Relaxed surfaces of HfBiPaO6 (C2/m)

Miller indices refer to the conventional cell with roughly a = 6.6 Å, b = 11.4 Å, c = 6.5 Å, beta = 109.9°. A slab's termination, or an adsorbate's site, needn't be the most stable one. Unless it was free, the lattice is the bulk crystal's, which may come from another functional.

A (100) slab (8 Bi, 8 Hf, 48 O and 8 Pa atoms), relaxed in r2SCAN with the first 36 atoms held:
72
Lattice="6.5779 0 0 0 11.3397 0 0 0 26.4676" pbc="T T F"
O 0.198 0 10.845
O 3.205 5.67 10.829
O 3.203 1.86 10.913
O 3.203 9.48 10.913
O 0.098 3.975 11.028
O 0.098 7.365 11.028
Hf 2.222 0 11.694
Bi 5.511 1.806 11.694
Pa 2.222 3.809 11.694
Hf 5.511 5.67 11.694
Pa 2.222 7.531 11.694
Bi 5.511 9.534 11.694
O 4.345 3.975 12.361
O 4.345 7.365 12.361
O 4.246 0 12.544
O 1.241 1.86 12.476
O 1.241 9.48 12.476
O 1.239 5.67 12.56
O 2.138 0 13.907
O 5.709 5.67 13.923
O 2.136 3.81 13.992
O 2.136 7.53 13.992
O 5.609 1.695 14.107
O 5.609 9.645 14.107
Hf 4.444 0 14.773
Pa 1.155 1.861 14.773
Bi 4.444 3.864 14.773
Hf 1.155 5.67 14.773
Bi 4.444 7.476 14.773
Pa 1.155 9.479 14.773
O 3.278 1.695 15.439
O 3.278 9.645 15.439
O 0.172 0 15.639
O 0.174 3.81 15.554
O 3.179 5.67 15.623
O 0.174 7.53 15.554
O 3.828 0 7.554
O 1.256 1.6 7.878
O 4.076 3.93 7.873
O 4.076 7.409 7.873
O 1.256 9.74 7.878
O 1.28 5.67 8.006
Pa 3.291 1.86 8.552
Pa 3.291 9.48 8.552
Bi 0.026 3.903 8.657
Hf 3.297 5.67 8.686
Bi 0.026 7.437 8.657
Hf 0.308 0 8.797
O 5.395 1.593 9.19
O 5.395 9.747 9.19
O 2.167 3.693 9.484
O 5.392 5.67 9.521
O 2.167 7.647 9.484
O 2.278 0 9.567
O 4.562 0 16.947
O 1.099 5.67 16.9
O 1.21 1.977 16.983
O 1.21 9.363 16.983
O 4.56 4.077 17.277
O 4.56 7.263 17.277
Hf 3.069 5.67 17.67
Hf 0.079 0 17.781
Bi 3.351 1.767 17.81
Bi 3.351 9.573 17.81
Pa 0.085 3.81 17.916
Pa 0.085 7.53 17.916
O 2.096 0 18.461
O 5.879 1.739 18.595
O 2.121 4.07 18.59
O 2.121 7.27 18.59
O 5.879 9.6 18.595
O 6.126 5.67 18.914

A (13-1) slab (8 Bi, 8 Hf, 48 O and 8 Pa atoms), relaxed in r2SCAN with the first 36 atoms held:
72
Lattice="7.5935 0 0 1.9774 9.8061 0 0 0 26.6105" pbc="T T F"
O 5.863 5.563 10.834
O 1.865 5.401 10.921
O 3.737 2.097 10.97
O 7.519 8.694 10.975
O 3.901 8.873 11.102
O 7.735 2.069 11.152
Bi 3.849 6.586 11.695
Pa 7.646 6.554 11.739
Hf 0 0 11.763
Hf 3.797 0 11.763
Bi 5.721 3.22 11.832
Pa 1.925 3.252 11.787
O 5.67 0.933 12.425
O 1.836 7.737 12.374
O 2.051 1.112 12.551
O 7.706 4.406 12.606
O 5.834 7.709 12.557
O 3.708 4.243 12.692
O 0.142 0.109 13.918
O 5.715 9.752 14.005
O 1.798 3.24 14.059
O 7.587 6.449 14.054
O 5.773 3.418 14.186
O 3.991 6.421 14.236
Pa 1.925 1.1 14.823
Bi 5.721 1.132 14.779
Hf 3.849 4.352 14.847
Hf 7.646 4.352 14.847
Bi 1.977 7.572 14.916
Pa 5.774 7.604 14.871
O 3.708 2.283 15.458
O 1.926 5.285 15.509
O 7.706 2.255 15.641
O 5.901 5.464 15.635
O 3.962 8.757 15.69
O 7.557 8.595 15.776
O 3.27 4.251 7.745
O 5.425 0.893 7.784
O 2.06 1.335 7.819
O 5.985 7.449 7.926
O 7.687 4.6 8.033
O 1.786 7.431 7.954
Pa 3.755 2.249 8.583
Bi 7.696 2.362 8.607
Hf 1.977 5.461 8.719
Bi 3.782 8.625 8.745
Pa 7.614 8.733 8.68
Hf 5.993 5.58 8.821
O 5.502 3.472 9.157
O 3.881 6.404 9.351
O 1.858 3.308 9.573
O 7.683 6.578 9.554
O 9.461 9.698 9.59
O 5.788 9.788 9.555
O 1.991 1.044 17.038
O 3.959 4.46 17.02
O 7.633 4.37 17.055
O 5.737 7.58 17.056
O 1.946 7.754 17.26
O 5.941 0.88 17.454
Hf 7.428 8.578 17.79
Pa 5.806 5.425 17.931
Bi 2.045 5.533 17.866
Hf 3.85 8.697 17.892
Bi 3.747 1.99 18.003
Pa 7.688 2.103 18.028
O 5.733 9.558 18.578
O 4.041 6.726 18.657
O 7.435 6.709 18.684
O 1.789 3.017 18.792
O 6.018 3.459 18.827
O 0.579 0.101 18.866
